Relaxed point defects in InLu3Cr6O24 (C2)

Each is one defect in a periodic cell, named by the atoms that it adds and removes. Nearby atoms may have rearranged, and its site needn't be the most stable one. Unless it was free, the lattice is the bulk crystal's, which may come from another functional.

One interstitial Ag atom (AgCr18In3Lu9O72, net moment 0.7 μB), relaxed in r2SCAN with the lattice free:
103
Lattice="0.096 0.0005 -9.9218 -9.1947 0.001 -4.8683 -0.1417 14.847 14.8815" pbc="T T T"
O -6.589 1.646 -11.496
O -3.915 0.95 -10.892
O -2.089 0.958 -8.967
O -7.126 3.969 -8.971
O -8.235 0.952 -8.889
O -3.506 3.447 -8.352
O -5.563 1.626 -8.296
Lu -1.475 2.396 -7.458
Lu -7.64 2.393 -7.38
Cr -4.562 2.53 -7.421
O -3.554 1.638 -6.542
O -5.631 3.441 -6.495
O -6.74 6.479 -6.438
O -7.056 0.932 -5.878
O -0.866 0.961 -5.949
O -1.977 3.976 -5.894
O -8.157 3.985 -5.815
O -4.044 5.779 -5.849
Cr -3.041 4.88 -4.965
Lu -6.096 5.016 -4.953
In -9.159 9.773 -4.959
O -2.042 5.778 -4.077
O -7.246 9.008 -4.076
O -5.197 0.936 -3.988
O -4.1 3.968 -4.041
O -8.153 5.814 -4.008
O -2.525 1.651 -3.371
O -6.629 3.464 -3.376
O -0.457 3.46 -3.418
O -5.444 6.487 -3.429
O -3.553 8.383 -3.355
O -8.7 1.66 -3.324
Lu -4.611 2.387 -2.483
Cr -1.523 2.549 -2.49
Cr -4.523 7.444 -2.45
Cr -7.689 2.553 -2.445
Ag -7.698 7.48 -2.411
O -0.522 1.648 -1.61
O -2.58 3.461 -1.559
O -8.741 3.466 -1.508
O -3.642 6.486 -1.473
O -5.529 8.396 -1.541
O -6.644 11.299 -1.464
O -4.012 10.892 -1.033
O -5.117 3.982 -0.912
O -7.216 5.785 -0.874
O -0.998 5.804 -0.893
O -1.964 9.101 -0.82
O -8.125 9.035 -0.717
Cr -6.181 4.881 0.016
Cr 0 4.906 -0.016
Lu -3.089 4.996 0.02
In -6.124 9.753 0.048
Cr -3.068 9.991 -0.015
O -4.122 9.049 0.792
O -1.067 4.012 0.92
O -5.184 5.782 0.895
O -2.199 10.946 1.002
O -7.098 13.873 0.992
O -8.371 10.893 1.1
O -8.614 6.502 1.515
O -2.546 6.514 1.5
O -0.684 8.442 1.544
O -5.715 11.312 1.531
O -6.729 8.402 1.6
O -3.676 13.155 1.657
Cr -7.715 7.453 2.501
Cr -1.665 7.489 2.467
Cr -4.653 12.196 2.506
Lu -1.568 12.489 2.459
Lu -7.738 12.452 2.556
O -0.732 6.526 3.438
O -8.699 8.392 3.406
O -2.62 8.432 3.385
O -5.659 13.093 3.389
O -3.576 11.326 3.466
O -0.908 10.907 3.875
O -7.214 10.86 4.022
O -2.187 13.896 4.018
O -8.343 13.901 4.091
O -5.19 9.001 4.163
Lu -0.086 5.014 4.935
Cr -0.057 9.974 4.923
In -3.221 9.776 4.989
Cr -6.232 9.925 5.004
Cr -3.14 14.841 4.952
O -1.174 9.078 5.685
O -4.086 13.892 5.885
O -5.217 10.831 5.985
O -2.648 11.373 6.431
O -8.85 11.326 6.506
O -6.769 13.086 6.598
O -0.603 13.191 6.574
Cr -1.618 12.264 7.415
Lu -4.7 12.453 7.428
Cr -7.783 12.19 7.477
O -8.762 13.155 8.32
O -2.641 13.181 8.261
O -0.578 11.388 8.405
O -5.345 13.865 8.995
Cr -0.097 14.844 9.894
Cr -6.269 14.816 9.951
O -1.051 13.898 10.825
